Relaxed surfaces of Co2Si5 (P-3m1)

Miller indices refer to the conventional cell with roughly a = 3.8 Å, c = 30.4 Å. A slab's termination, or an adsorbate's site, needn't be the most stable one. Unless it was free, the lattice is the bulk crystal's, which may come from another functional.

A (0001) slab (8 Co and 20 Si atoms), relaxed in r2SCAN:
28
Lattice="3.7629 0 0 -1.8814 3.2587 0 0 0 42.2322" pbc="T T F"
Si 0 0 7.093
Si 0 2.172 8.077
Si 0 0 9.669
Co 0 2.172 10.373
Si 1.881 1.086 11.165
Si 0 2.172 12.698
Co 1.881 1.086 13.453
Si 0 0 14.22
Si 1.881 1.086 15.756
Co 0 0 16.519
Si 0 2.172 17.286
Si 0 0 18.82
Co 0 2.172 19.588
Si 1.881 1.086 20.342
Si 0 2.172 21.89
Co 1.881 1.086 22.645
Si 0 0 23.412
Si 1.881 1.086 24.946
Co 0 0 25.713
Si 0 2.172 26.476
Si 0 0 28.012
Co 0 2.172 28.779
Si 1.881 1.086 29.535
Si 0 2.172 31.067
Co 1.881 1.086 31.859
Si 0 0 32.563
Si 1.881 1.086 34.156
Si 0 0 35.139

A (0001) slab with H added as an adsorbate (24 Co, 1 H and 60 Si atoms), relaxed in r2SCAN with the first 72 atoms held:
85
Lattice="0 6.5175 0 -5.6443 3.2587 0 0 0 42.2322" pbc="T T F"
Si 0 0 5.843
Si -1.881 3.259 5.843
Si -3.763 6.517 5.843
Si -3.763 2.172 6.827
Si 0 2.172 6.827
Si -1.881 5.431 6.827
Si 0 0 8.419
Si -1.881 3.259 8.419
Si -3.763 6.517 8.419
Co -3.763 2.172 9.123
Co 0 2.172 9.123
Co -1.881 5.431 9.123
Si -1.881 1.086 9.915
Si -3.763 4.345 9.915
Si 0 4.345 9.915
Si -3.763 2.172 11.448
Si 0 2.172 11.448
Si -1.881 5.431 11.448
Co -1.881 1.086 12.203
Co -3.763 4.345 12.203
Co 0 4.345 12.203
Si 0 0 12.97
Si -1.881 3.259 12.97
Si -3.763 6.517 12.97
Si -1.881 1.086 14.506
Si -3.763 4.345 14.506
Si 0 4.345 14.506
Co 0 0 15.269
Co -1.881 3.259 15.269
Co -3.763 6.517 15.269
Si -3.763 2.172 16.036
Si 0 2.172 16.036
Si -1.881 5.431 16.036
Si 0 0 17.57
Si -1.881 3.259 17.57
Si -3.763 6.517 17.57
Co -3.763 2.172 18.338
Co 0 2.172 18.338
Co -1.881 5.431 18.338
Si -1.881 1.086 19.092
Si -3.763 4.345 19.092
Si 0 4.345 19.092
Si -3.763 2.172 20.64
Si 0 2.172 20.64
Si -1.881 5.431 20.64
Co -1.881 1.086 21.395
Co -3.763 4.345 21.395
Co 0 4.345 21.395
Si 0 0 22.162
Si -1.881 3.259 22.162
Si -3.763 6.517 22.162
Si -1.881 1.086 23.696
Si -3.763 4.345 23.696
Si 0 4.345 23.696
Co 0 0 24.463
Co -1.881 3.259 24.463
Co -3.763 6.517 24.463
Si -3.763 2.172 25.226
Si 0 2.172 25.226
Si -1.881 5.431 25.226
Si 0 0 26.762
Si -1.881 3.259 26.762
Si -3.763 6.517 26.762
Co -3.763 2.172 27.529
Co 0 2.172 27.529
Co -1.881 5.431 27.529
Si -1.881 1.086 28.285
Si -3.763 4.345 28.285
Si 0 4.345 28.285
Si -3.763 2.172 29.817
Si 0 2.172 29.817
Si -1.881 5.431 29.817
Co -1.881 1.09 30.649
Co -3.759 4.343 30.649
Co -0.004 4.343 30.649
Si -1.881 3.259 31.127
Si 0 0 31.35
Si -3.763 6.517 31.35
Si -1.881 1.086 32.948
Si -3.763 4.345 32.948
Si 0 4.345 32.948
Si 0 0 33.936
Si -1.881 3.259 33.906
Si -3.763 6.517 33.936
H -1.881 3.259 35.399

A (0001) slab with S added as an adsorbate (24 Co, 1 S and 60 Si atoms), relaxed in r2SCAN with the first 72 atoms held:
85
Lattice="0 6.5175 0 -5.6443 3.2587 0 0 0 42.2322" pbc="T T F"
Si 0 0 5.843
Si -1.881 3.259 5.843
Si -3.763 6.517 5.843
Si -3.763 2.172 6.827
Si 0 2.172 6.827
Si -1.881 5.431 6.827
Si 0 0 8.419
Si -1.881 3.259 8.419
Si -3.763 6.517 8.419
Co -3.763 2.172 9.123
Co 0 2.172 9.123
Co -1.881 5.431 9.123
Si -1.881 1.086 9.915
Si -3.763 4.345 9.915
Si 0 4.345 9.915
Si -3.763 2.172 11.448
Si 0 2.172 11.448
Si -1.881 5.431 11.448
Co -1.881 1.086 12.203
Co -3.763 4.345 12.203
Co 0 4.345 12.203
Si 0 0 12.97
Si -1.881 3.259 12.97
Si -3.763 6.517 12.97
Si -1.881 1.086 14.506
Si -3.763 4.345 14.506
Si 0 4.345 14.506
Co 0 0 15.269
Co -1.881 3.259 15.269
Co -3.763 6.517 15.269
Si -3.763 2.172 16.036
Si 0 2.172 16.036
Si -1.881 5.431 16.036
Si 0 0 17.57
Si -1.881 3.259 17.57
Si -3.763 6.517 17.57
Co -3.763 2.172 18.338
Co 0 2.172 18.338
Co -1.881 5.431 18.338
Si -1.881 1.086 19.092
Si -3.763 4.345 19.092
Si 0 4.345 19.092
Si -3.763 2.172 20.64
Si 0 2.172 20.64
Si -1.881 5.431 20.64
Co -1.881 1.086 21.395
Co -3.763 4.345 21.395
Co 0 4.345 21.395
Si 0 0 22.162
Si -1.881 3.259 22.162
Si -3.763 6.517 22.162
Si -1.881 1.086 23.696
Si -3.763 4.345 23.696
Si 0 4.345 23.696
Co 0 0 24.463
Co -1.881 3.259 24.463
Co -3.763 6.517 24.463
Si -3.763 2.172 25.226
Si 0 2.172 25.226
Si -1.881 5.431 25.226
Si 0 0 26.762
Si -1.881 3.259 26.762
Si -3.763 6.517 26.762
Co -3.763 2.172 27.529
Co 0 2.172 27.529
Co -1.881 5.431 27.529
Si -1.881 1.086 28.285
Si -3.763 4.345 28.285
Si 0 4.345 28.285
Si -3.763 2.172 29.817
Si 0 2.172 29.817
Si -1.881 5.431 29.817
Co -1.87 1.079 30.633
Co -3.773 4.339 30.63
Co 0 4.358 30.633
Si -5.643 3.259 31.174
Si -1.882 3.259 31.332
Si -3.763 6.517 31.332
Si -3.781 4.334 32.933
Si -0.005 4.357 32.936
Si -1.873 7.593 32.936
Si -1.888 3.256 33.89
Si -3.768 6.513 33.89
Si -0.005 6.514 34.039
S -5.638 3.263 36.027

A (0001) slab with S added as an adsorbate (24 Co, 1 S and 60 Si atoms), relaxed in r2SCAN with the first 72 atoms held:
85
Lattice="0 6.5175 0 -5.6443 3.2587 0 0 0 42.2322" pbc="T T F"
Si 0 0 5.843
Si -1.881 3.259 5.843
Si -3.763 6.517 5.843
Si -3.763 2.172 6.827
Si 0 2.172 6.827
Si -1.881 5.431 6.827
Si 0 0 8.419
Si -1.881 3.259 8.419
Si -3.763 6.517 8.419
Co -3.763 2.172 9.123
Co 0 2.172 9.123
Co -1.881 5.431 9.123
Si -1.881 1.086 9.915
Si -3.763 4.345 9.915
Si 0 4.345 9.915
Si -3.763 2.172 11.448
Si 0 2.172 11.448
Si -1.881 5.431 11.448
Co -1.881 1.086 12.203
Co -3.763 4.345 12.203
Co 0 4.345 12.203
Si 0 0 12.97
Si -1.881 3.259 12.97
Si -3.763 6.517 12.97
Si -1.881 1.086 14.506
Si -3.763 4.345 14.506
Si 0 4.345 14.506
Co 0 0 15.269
Co -1.881 3.259 15.269
Co -3.763 6.517 15.269
Si -3.763 2.172 16.036
Si 0 2.172 16.036
Si -1.881 5.431 16.036
Si 0 0 17.57
Si -1.881 3.259 17.57
Si -3.763 6.517 17.57
Co -3.763 2.172 18.338
Co 0 2.172 18.338
Co -1.881 5.431 18.338
Si -1.881 1.086 19.092
Si -3.763 4.345 19.092
Si 0 4.345 19.092
Si -3.763 2.172 20.64
Si 0 2.172 20.64
Si -1.881 5.431 20.64
Co -1.881 1.086 21.395
Co -3.763 4.345 21.395
Co 0 4.345 21.395
Si 0 0 22.162
Si -1.881 3.259 22.162
Si -3.763 6.517 22.162
Si -1.881 1.086 23.696
Si -3.763 4.345 23.696
Si 0 4.345 23.696
Co 0 0 24.463
Co -1.881 3.259 24.463
Co -3.763 6.517 24.463
Si -3.763 2.172 25.226
Si 0 2.172 25.226
Si -1.881 5.431 25.226
Si 0 0 26.762
Si -1.881 3.259 26.762
Si -3.763 6.517 26.762
Co -3.763 2.172 27.529
Co 0 2.172 27.529
Co -1.881 5.431 27.529
Si -1.881 1.086 28.285
Si -3.763 4.345 28.285
Si 0 4.345 28.285
Si -3.763 2.172 29.817
Si 0 2.172 29.817
Si -1.881 5.431 29.817
Co -0.009 4.335 30.627
Co -3.781 4.374 30.558
Co -1.88 1.105 30.769
Si -1.895 3.295 31.199
Si -3.774 6.526 31.245
Si -5.631 9.754 31.315
Si -3.641 4.176 32.744
Si -5.295 7.291 33.093
Si -1.727 7.381 33.11
Si -5.372 9.527 33.816
Si -1.725 3.178 33.879
Si -3.295 5.95 34.174
S -2.264 4.439 35.581

A (0001) slab (24 Co and 60 Si atoms), relaxed in HSE06+D4 with the first 72 atoms held:
84
Lattice="0 6.5175 0 -5.6443 3.2587 0 0 0 42.2322" pbc="T T F"
Si 0 0 5.843
Si -1.881 3.259 5.843
Si -3.763 6.517 5.843
Si -3.763 2.172 6.827
Si 0 2.172 6.827
Si -1.881 5.431 6.827
Si 0 0 8.419
Si -1.881 3.259 8.419
Si -3.763 6.517 8.419
Co -3.763 2.172 9.123
Co 0 2.172 9.123
Co -1.881 5.431 9.123
Si -1.881 1.086 9.915
Si -3.763 4.345 9.915
Si 0 4.345 9.915
Si -3.763 2.172 11.448
Si 0 2.172 11.448
Si -1.881 5.431 11.448
Co -1.881 1.086 12.203
Co -3.763 4.345 12.203
Co 0 4.345 12.203
Si 0 0 12.97
Si -1.881 3.259 12.97
Si -3.763 6.517 12.97
Si -1.881 1.086 14.506
Si -3.763 4.345 14.506
Si 0 4.345 14.506
Co 0 0 15.269
Co -1.881 3.259 15.269
Co -3.763 6.517 15.269
Si -3.763 2.172 16.036
Si 0 2.172 16.036
Si -1.881 5.431 16.036
Si 0 0 17.57
Si -1.881 3.259 17.57
Si -3.763 6.517 17.57
Co -3.763 2.172 18.338
Co 0 2.172 18.338
Co -1.881 5.431 18.338
Si -1.881 1.086 19.092
Si -3.763 4.345 19.092
Si 0 4.345 19.092
Si -3.763 2.172 20.64
Si 0 2.172 20.64
Si -1.881 5.431 20.64
Co -1.881 1.086 21.395
Co -3.763 4.345 21.395
Co 0 4.345 21.395
Si 0 0 22.162
Si -1.881 3.259 22.162
Si -3.763 6.517 22.162
Si -1.881 1.086 23.696
Si -3.763 4.345 23.696
Si 0 4.345 23.696
Co 0 0 24.463
Co -1.881 3.259 24.463
Co -3.763 6.517 24.463
Si -3.763 2.172 25.226
Si 0 2.172 25.226
Si -1.881 5.431 25.226
Si 0 0 26.762
Si -1.881 3.259 26.762
Si -3.763 6.517 26.762
Co -3.763 2.172 27.529
Co 0 2.172 27.529
Co -1.881 5.431 27.529
Si -1.881 1.086 28.285
Si -3.763 4.345 28.285
Si 0 4.345 28.285
Si -3.763 2.172 29.817
Si 0 2.172 29.817
Si -1.881 5.431 29.817
Co -1.881 1.086 30.566
Co -3.763 4.345 30.566
Co 0 4.345 30.566
Si 0 0 31.243
Si -1.881 3.259 31.243
Si -3.763 6.517 31.243
Si -1.881 1.086 32.839
Si -3.763 4.345 32.839
Si 0 4.345 32.839
Si 0 0 33.814
Si -1.881 3.259 33.814
Si -3.763 6.517 33.814

A (0001) slab with H added as an adsorbate (24 Co, 1 H and 60 Si atoms), relaxed in HSE06+D4 with the first 72 atoms held:
85
Lattice="0 6.5175 0 -5.6443 3.2587 0 0 0 42.2322" pbc="T T F"
Si 0 0 5.843
Si -1.881 3.259 5.843
Si -3.763 6.517 5.843
Si -3.763 2.172 6.827
Si 0 2.172 6.827
Si -1.881 5.431 6.827
Si 0 0 8.419
Si -1.881 3.259 8.419
Si -3.763 6.517 8.419
Co -3.763 2.172 9.123
Co 0 2.172 9.123
Co -1.881 5.431 9.123
Si -1.881 1.086 9.915
Si -3.763 4.345 9.915
Si 0 4.345 9.915
Si -3.763 2.172 11.448
Si 0 2.172 11.448
Si -1.881 5.431 11.448
Co -1.881 1.086 12.203
Co -3.763 4.345 12.203
Co 0 4.345 12.203
Si 0 0 12.97
Si -1.881 3.259 12.97
Si -3.763 6.517 12.97
Si -1.881 1.086 14.506
Si -3.763 4.345 14.506
Si 0 4.345 14.506
Co 0 0 15.269
Co -1.881 3.259 15.269
Co -3.763 6.517 15.269
Si -3.763 2.172 16.036
Si 0 2.172 16.036
Si -1.881 5.431 16.036
Si 0 0 17.57
Si -1.881 3.259 17.57
Si -3.763 6.517 17.57
Co -3.763 2.172 18.338
Co 0 2.172 18.338
Co -1.881 5.431 18.338
Si -1.881 1.086 19.092
Si -3.763 4.345 19.092
Si 0 4.345 19.092
Si -3.763 2.172 20.64
Si 0 2.172 20.64
Si -1.881 5.431 20.64
Co -1.881 1.086 21.395
Co -3.763 4.345 21.395
Co 0 4.345 21.395
Si 0 0 22.162
Si -1.881 3.259 22.162
Si -3.763 6.517 22.162
Si -1.881 1.086 23.696
Si -3.763 4.345 23.696
Si 0 4.345 23.696
Co 0 0 24.463
Co -1.881 3.259 24.463
Co -3.763 6.517 24.463
Si -3.763 2.172 25.226
Si 0 2.172 25.226
Si -1.881 5.431 25.226
Si 0 0 26.762
Si -1.881 3.259 26.762
Si -3.763 6.517 26.762
Co -3.763 2.172 27.529
Co 0 2.172 27.529
Co -1.881 5.431 27.529
Si -1.881 1.086 28.285
Si -3.763 4.345 28.285
Si 0 4.345 28.285
Si -3.763 2.172 29.817
Si 0 2.172 29.817
Si -1.881 5.431 29.817
Co -1.881 1.097 30.6
Co -3.754 4.34 30.6
Co -0.009 4.34 30.6
Si -1.881 3.259 31.061
Si 0 0 31.273
Si -3.763 6.517 31.273
Si -1.881 1.093 32.877
Si -3.757 4.342 32.877
Si -0.006 4.342 32.877
Si 0 0 33.845
Si -1.881 3.259 33.837
Si -3.763 6.517 33.845
H -1.881 3.259 35.33

A (0001) slab with S added as an adsorbate (24 Co, 1 S and 60 Si atoms), relaxed in HSE06+D4 with the first 72 atoms held:
85
Lattice="0 6.5175 0 -5.6443 3.2587 0 0 0 42.2322" pbc="T T F"
Si 0 0 5.843
Si -1.881 3.259 5.843
Si -3.763 6.517 5.843
Si -3.763 2.172 6.827
Si 0 2.172 6.827
Si -1.881 5.431 6.827
Si 0 0 8.419
Si -1.881 3.259 8.419
Si -3.763 6.517 8.419
Co -3.763 2.172 9.123
Co 0 2.172 9.123
Co -1.881 5.431 9.123
Si -1.881 1.086 9.915
Si -3.763 4.345 9.915
Si 0 4.345 9.915
Si -3.763 2.172 11.448
Si 0 2.172 11.448
Si -1.881 5.431 11.448
Co -1.881 1.086 12.203
Co -3.763 4.345 12.203
Co 0 4.345 12.203
Si 0 0 12.97
Si -1.881 3.259 12.97
Si -3.763 6.517 12.97
Si -1.881 1.086 14.506
Si -3.763 4.345 14.506
Si 0 4.345 14.506
Co 0 0 15.269
Co -1.881 3.259 15.269
Co -3.763 6.517 15.269
Si -3.763 2.172 16.036
Si 0 2.172 16.036
Si -1.881 5.431 16.036
Si 0 0 17.57
Si -1.881 3.259 17.57
Si -3.763 6.517 17.57
Co -3.763 2.172 18.338
Co 0 2.172 18.338
Co -1.881 5.431 18.338
Si -1.881 1.086 19.092
Si -3.763 4.345 19.092
Si 0 4.345 19.092
Si -3.763 2.172 20.64
Si 0 2.172 20.64
Si -1.881 5.431 20.64
Co -1.881 1.086 21.395
Co -3.763 4.345 21.395
Co 0 4.345 21.395
Si 0 0 22.162
Si -1.881 3.259 22.162
Si -3.763 6.517 22.162
Si -1.881 1.086 23.696
Si -3.763 4.345 23.696
Si 0 4.345 23.696
Co 0 0 24.463
Co -1.881 3.259 24.463
Co -3.763 6.517 24.463
Si -3.763 2.172 25.226
Si 0 2.172 25.226
Si -1.881 5.431 25.226
Si 0 0 26.762
Si -1.881 3.259 26.762
Si -3.763 6.517 26.762
Co -3.763 2.172 27.529
Co 0 2.172 27.529
Co -1.881 5.431 27.529
Si -1.881 1.086 28.285
Si -3.763 4.345 28.285
Si 0 4.345 28.285
Si -3.763 2.172 29.817
Si 0 2.172 29.817
Si -1.881 5.431 29.817
Co -3.778 4.379 30.509
Co -0.02 4.336 30.567
Co -1.881 1.1 30.709
Si -1.896 3.282 31.124
Si -3.785 6.528 31.187
Si -5.632 9.759 31.181
Si -3.594 4.114 32.656
Si -1.673 7.292 33.011
Si -5.103 7.09 33.17
Si -5.314 9.381 33.583
Si -1.627 3.074 33.729
Si -3.159 5.825 34.095
S -2.163 4.329 35.453
